Relaxed crystal structures

Li4Ni3Ti3Sb2O16 (P1), relaxed in r2SCAN+U:
{"group": "P1", "cell": {"a": 5.997, "b": 5.997, "c": 8.432, "alpha": 89.53, "beta": 89.42, "gamma": 89.8}, "sites": [["Li", "1a", 0.25, 0.75, 0.125], ["Li", "1a", 0.241, 0.2673, 0.3746], ["Li", "1a", 0.7467, 0.2598, 0.6188], ["Li", "1a", 0.7372, 0.7686, 0.8763], ["Ni", "1a", 0.0004, 0.2575, -0.001], ["Ni", "1a", 0.7563, 0.0087, 0.2487], ["Ni", "1a", 0.0006, 0.7629, 0.4971], ["Sb", "1a", 0.4989, 0.2555, -0.004], ["Sb", "1a", 0.7582, 0.512, 0.2541], ["Ti", "1a", 0.5104, 0.7893, 0.5022], ["Ti", "1a", 0.2227, 0.0006, 0.7462], ["Ti", "1a", 0.2374, 0.5056, 0.7324], ["O", "1a", 0.2616, 0.4825, 0.9809], ["O", "1a", 0.2604, 0.0265, 0.9817], ["O", "1a", 0.9778, 0.7519, 0.2554], ["O", "1a", 0.5206, 0.7483, 0.2667], ["O", "1a", 0.9743, 0.2688, 0.242], ["O", "1a", 0.5168, 0.2704, 0.2353], ["O", "1a", 0.2612, 0.9926, 0.518], ["O", "1a", 0.2599, 0.5318, 0.5176], ["O", "1a", 0.7396, 0.985, 0.4973], ["O", "1a", 0.7401, 0.5312, 0.489], ["O", "1a", 0.4719, 0.2612, 0.758], ["O", "1a", 0.0319, 0.2571, 0.7474], ["O", "1a", 0.4643, 0.7605, 0.7337], ["O", "1a", 0.0284, 0.7574, 0.7513], ["O", "1a", 0.7386, 0.4935, 0.0112], ["O", "1a", 0.7402, 0.0388, 0.0021]]}
